Relaxed structures: I4/mmm In(101) on Fm-3m Co2FeSi(100)

5 cells of In(101) on 3 of Co2FeSi(100), with [1-3-1] along [001]; the film is strained by +0.9% and −2.6% in the plane and +1.7% along its normal. The learned potential PET-MAD placed the film on the substrate, for up to three pairs of terminations. DFT then relaxed up to 6 Å on each side of the interface, with the rest of the substrate held and the rest of the film rigid, and the same atoms of each slab alone.

The interface (Co30Fe15In25Si15), relaxed in r2SCAN+rVV10:
85
Lattice="3.9508 3.9508 0 -7.9016 3.9508 0 0 0 40.32" pbc="T T F"
Si 0 0 7.401
Fe -1.975 1.975 7.401
Fe 1.975 1.975 7.401
Si -3.951 3.951 7.401
Si 0 3.951 7.401
Fe -1.975 5.926 7.401
Co -3.951 1.975 8.798
Co 0 1.975 8.798
Co -5.926 3.951 8.798
Co -1.975 3.951 8.798
Co 1.975 3.951 8.798
Co -3.951 5.926 8.798
Fe 0 0 10.195
Si -1.975 1.975 10.195
Si 1.975 1.975 10.195
Fe -3.951 3.951 10.195
Fe 0 3.951 10.195
Si -1.975 5.926 10.195
Co -3.951 1.975 11.592
Co 0 1.975 11.592
Co -5.926 3.951 11.592
Co -1.975 3.951 11.592
Co 1.975 3.951 11.592
Co -3.951 5.926 11.592
Si 0 0 12.989
Fe -1.975 1.975 12.989
Fe 1.975 1.975 12.989
Si -3.951 3.951 12.989
Si 0 3.951 12.989
Fe -1.975 5.926 12.989
Co -3.951 1.975 14.385
Co 0 1.975 14.385
Co -5.926 3.951 14.385
Co -1.975 3.951 14.385
Co 1.975 3.951 14.385
Co -3.951 5.926 14.385
Fe -0.001 0.001 15.802
Si -1.975 1.976 15.811
Si 1.973 1.977 15.81
Fe -3.95 3.95 15.802
Fe 0 3.951 15.798
Si -1.973 5.925 15.81
Co -5.926 3.951 17.147
Co -3.95 5.926 17.145
Co -3.946 1.976 17.158
Co -0.003 1.976 17.157
Co -1.975 3.948 17.159
Co 1.975 3.954 17.157
Si -0.005 0.007 18.611
Fe -1.974 1.976 18.638
Si -3.946 3.946 18.616
Si 0 3.951 18.582
Fe -5.926 5.925 18.593
Fe -1.974 5.927 18.593
Co -5.928 3.95 19.845
Co -3.95 5.931 19.839
Co 0.016 1.995 19.879
Co 1.957 3.934 19.875
Co -1.956 3.968 19.878
Co -0.014 5.905 19.88
In 0.006 3.944 21.746
In -5.733 5.738 21.709
In -2.154 6.103 21.705
In -0.575 0.579 21.951
In -3.326 3.33 21.965
In -0.096 3.843 24.687
In -5.617 5.417 24.663
In -2.457 6.215 24.663
In -0.883 0.678 24.825
In -3.246 3.033 24.835
In 0.495 2.057 27.428
In -5.036 3.638 27.428
In -1.876 4.428 27.428
In 1.285 5.218 27.428
In -4.246 6.798 27.428
In -1.325 2.568 30.11
In 1.835 3.359 30.11
In -6.857 4.149 30.11
In -3.696 4.939 30.11
In -0.535 5.729 30.11
In -0.772 0.729 32.842
In -3.142 3.1 32.842
In 0.018 3.89 32.842
In -5.513 5.47 32.842
In -2.352 6.26 32.842

The strained slab of I4/mmm In(101) alone (In25), relaxed in r2SCAN+rVV10:
25
Lattice="3.9508 3.9508 0 -7.9016 3.9508 0 0 0 24" pbc="T T F"
In -1.459 2.495 6.525
In 1.702 3.285 6.524
In -6.99 4.075 6.525
In -3.829 4.865 6.524
In -0.669 5.656 6.525
In -0.862 0.744 9.236
In -3.232 3.115 9.236
In -0.072 3.905 9.236
In -5.603 5.485 9.236
In -2.442 6.275 9.236
In 0.462 2.056 11.98
In -5.069 3.637 11.98
In -1.908 4.427 11.98
In 1.253 5.217 11.98
In -4.278 6.797 11.98
In -1.358 2.568 14.663
In 1.803 3.358 14.663
In -6.889 4.148 14.663
In -3.728 4.938 14.663
In -0.568 5.728 14.663
In -0.804 0.729 17.395
In -3.175 3.099 17.395
In -0.014 3.889 17.395
In -5.545 5.47 17.395
In -2.385 6.26 17.395

The interface (Co30Fe15In25Si15), relaxed in r2SCAN+rVV10:
85
Lattice="3.9508 3.9508 0 -7.9016 3.9508 0 0 0 40.32" pbc="T T F"
Co -3.951 1.975 7.364
Co 0 1.975 7.364
Co -5.926 3.951 7.364
Co -1.975 3.951 7.364
Co 1.975 3.951 7.364
Co -3.951 5.926 7.364
Fe 0 0 8.761
Si -1.975 1.975 8.761
Si 1.975 1.975 8.761
Fe -3.951 3.951 8.761
Fe 0 3.951 8.761
Si -1.975 5.926 8.761
Co -3.951 1.975 10.158
Co 0 1.975 10.158
Co -5.926 3.951 10.158
Co -1.975 3.951 10.158
Co 1.975 3.951 10.158
Co -3.951 5.926 10.158
Si 0 0 11.554
Fe -1.975 1.975 11.554
Fe 1.975 1.975 11.554
Si -3.951 3.951 11.554
Si 0 3.951 11.554
Fe -1.975 5.926 11.554
Co -3.951 1.975 12.951
Co 0 1.975 12.951
Co -5.926 3.951 12.951
Co -1.975 3.951 12.951
Co 1.975 3.951 12.951
Co -3.951 5.926 12.951
Fe 0 0 14.348
Si -1.975 1.975 14.348
Si 1.975 1.975 14.348
Fe -3.951 3.951 14.348
Fe 0 3.951 14.348
Si -1.975 5.926 14.348
Co -3.951 1.975 15.743
Co -0.002 1.977 15.737
Co -5.926 3.949 15.739
Co -1.976 3.952 15.743
Co 1.974 3.953 15.737
Co -3.949 5.925 15.739
Si 0 0.001 17.147
Fe -1.98 1.981 17.136
Fe 1.975 1.975 17.123
Fe -1.973 5.922 17.138
Si -3.95 3.943 17.163
Si -0.003 3.96 17.161
Co -3.951 1.976 18.541
Co 0.01 1.974 18.505
Co -5.93 3.942 18.509
Co -1.976 3.952 18.532
Co 1.977 3.961 18.502
Co -3.963 5.931 18.506
Si -1.952 1.986 19.838
Si 1.975 1.976 19.822
Si -2.003 5.914 19.837
Fe -0.008 0.014 20.038
Fe 0.036 3.886 20.079
Fe -3.98 4.01 20.074
In -3.974 2.002 22.079
In 2.252 3.612 22.22
In -6.252 4.367 22.25
In -3.166 5.24 22.442
In -0.865 2.777 22.458
In -5.403 3.153 25.025
In 0.916 4.784 25.007
In -4.674 6.345 25.03
In 0.158 1.543 25.093
In -2.238 3.962 25.149
In -1.669 2.168 27.843
In 1.491 2.958 27.843
In -7.2 3.749 27.843
In -4.04 4.539 27.843
In -0.879 5.329 27.843
In -3.49 2.68 30.526
In -0.329 3.47 30.526
In 2.832 4.26 30.526
In -5.86 5.05 30.526
In -2.7 5.84 30.526
In 0.225 1.63 33.258
In -5.307 3.211 33.258
In -2.146 4.001 33.258
In 1.015 4.791 33.258
In -4.516 6.372 33.258
